Relaxed surfaces of PdNi3B2 (Fmm2)

Miller indices refer to the conventional cell with roughly a = 4.3 Å, b = 7.3 Å, c = 7.2 Å. A slab's termination, or an adsorbate's site, needn't be the most stable one. Unless it was free, the lattice is the bulk crystal's, which may come from another functional.

A (131) slab (12 B, 18 Ni and 6 Pd atoms), relaxed in r2SCAN with the first 12 atoms held:
36
Lattice="4.1804 0 0 0.7219 6.663 0 0 0 25.3934" pbc="T T F"
B 2.025 4.838 11.181
Ni 3.362 1.302 11.312
Ni 4.163 5.167 11.639
Ni 1.135 2.986 11.702
Pd 1.294 0.229 12.003
B 3.178 3.266 12.192
B 4.331 1.695 13.202
Ni 2.209 4.822 13.333
Ni 2.288 2.024 13.659
Ni 4.163 6.506 13.723
Pd 4.321 3.749 14.023
B 1.304 0.123 14.212
B 0.967 4.463 7.376
Ni 2.303 1.269 7.572
Ni 3.071 4.831 7.583
Ni 4.313 2.681 7.655
B 2.105 3.162 7.69
Pd 0.944 6.534 7.756
B 3.304 1.242 9.238
Ni 1.02 4.62 9.399
Ni 3.05 6.127 9.643
Ni 1.091 1.599 9.665
Pd 3.12 3.345 9.902
B 0.87 6.5 10.098
B 3.175 5.188 15.247
Ni 0.307 1.671 15.299
Ni 1.124 5.524 15.721
Ni 2.338 3.359 15.755
Pd 2.414 0.595 16.002
B 4.358 3.635 16.254
Ni 3.319 5.137 17.342
Ni 3.476 2.218 17.735
Ni 0.47 0.066 17.855
B 1.474 1.736 17.914
B 2.596 0.368 18.104
Pd 1.27 3.812 18.052

A (113) slab (24 B, 36 Ni and 12 Pd atoms), relaxed in r2SCAN with the first 26 atoms held:
72
Lattice="6.702 0 0 0.9981 8.3794 0 0 0 26.3063" pbc="T T F"
B 5.011 1.528 11.149
B 5.51 5.717 11.149
B 3.573 2.849 12.151
B 4.072 7.039 12.151
Ni 6.342 0.31 12.261
Ni 6.841 4.5 12.261
Ni 3.569 0.725 12.541
Ni 4.068 4.915 12.541
Pd 1.532 2.118 12.591
Pd 2.031 6.308 12.591
Ni 5.509 2.527 12.95
Ni 6.008 6.717 12.95
B 2.135 4.171 13.153
B 2.634 8.361 13.153
B 0.197 1.303 14.155
B 0.696 5.492 14.155
Ni 3.466 2.953 14.265
Ni 3.965 7.143 14.265
Ni 0.692 3.368 14.546
Ni 1.191 7.558 14.546
Pd 4.858 0.572 14.595
Pd 5.358 4.761 14.595
Ni 2.134 0.981 14.954
Ni 2.633 5.171 14.954
B 5.461 2.624 15.158
B 5.96 6.814 15.158
Ni 3.665 7.147 8.151
Ni 7.334 7.578 8.243
B 3.401 0.881 8.314
Ni 3.3 3.039 8.349
B 5.447 7.887 8.3
Ni 6.46 3.471 8.418
Pd 1.354 1.101 8.504
B 3.943 4.989 8.512
Pd 1.825 5.217 8.499
Ni 5.652 5.827 8.886
Ni 5.201 1.338 8.954
B 1.518 3.14 9.212
B 2.179 7.309 9.404
B 6.584 0.168 10.08
B 6.98 4.403 10.097
Ni 3.097 1.848 10.38
Pd 4.829 3.774 10.368
Ni 3.519 6.061 10.353
Ni 6.886 2.199 10.549
Ni 7.442 6.374 10.548
Pd 5.388 7.86 10.525
Ni 2.164 4.077 10.955
Ni 2.72 8.321 11.027
Ni 6.79 1.391 16.249
B 4.041 3.955 16.179
B 4.558 8.109 16.155
Ni 7.288 5.584 16.279
Pd 2.486 7.367 16.542
Ni 4.11 1.802 16.628
Pd 2.011 3.195 16.563
Ni 4.618 6.032 16.635
Ni 5.999 3.622 16.885
Ni 6.512 7.8 17.017
B 2.133 1.041 17.095
B 2.66 5.212 17.109
Ni 3.995 4.021 18.232
B 1.098 6.616 18.176
Ni 4.408 8.243 18.157
Ni 0.812 0.367 18.499
B 0.614 2.505 18.517
Ni 1.28 4.43 18.607
Pd 5.341 1.763 18.776
Ni 2.538 2.058 18.765
Pd 5.888 5.877 18.781
Ni 2.975 6.229 18.753
B 6.043 3.778 18.87

A (110) slab (12 B, 18 Ni and 6 Pd atoms), relaxed in r2SCAN:
36
Lattice="4.2193 0 0 0 7.1151 0 0 0 24.943" pbc="T T F"
Ni 1.941 0.074 7.404
Pd 3.127 4.785 7.533
B 0.907 1.688 7.89
Ni 3.185 2.255 7.875
B 1.039 5.504 7.937
Ni 4.07 7.109 8.504
Ni 0.999 3.567 8.729
B 4.159 5.259 9.396
B 4.076 1.856 9.612
Ni 2.212 5.817 9.644
Pd 1.917 1.177 9.772
Ni 3.084 3.536 10.19
Ni 3.911 0.088 10.988
Pd 0.776 4.815 11.377
B 2.869 1.877 11.617
Ni 0.716 2.359 11.572
B 2.865 5.489 11.639
Ni 1.814 0.093 12.275
Ni 2.849 3.651 12.668
B 1.797 1.931 13.304
B 1.793 5.435 13.326
Ni 3.947 5.917 13.371
Pd 3.887 1.257 13.566
Ni 0.751 3.645 13.955
Ni 1.578 7.093 14.753
Pd 2.745 4.735 15.17
Ni 2.451 2.259 15.299
B 0.587 5.414 15.331
B 0.504 1.702 15.547
Ni 3.663 0.009 16.214
Ni 0.593 3.552 16.439
B 3.624 1.947 17.005
B 3.755 5.245 17.053
Ni 1.478 5.813 17.068
Pd 1.536 1.228 17.41
Ni 2.722 3.631 17.539
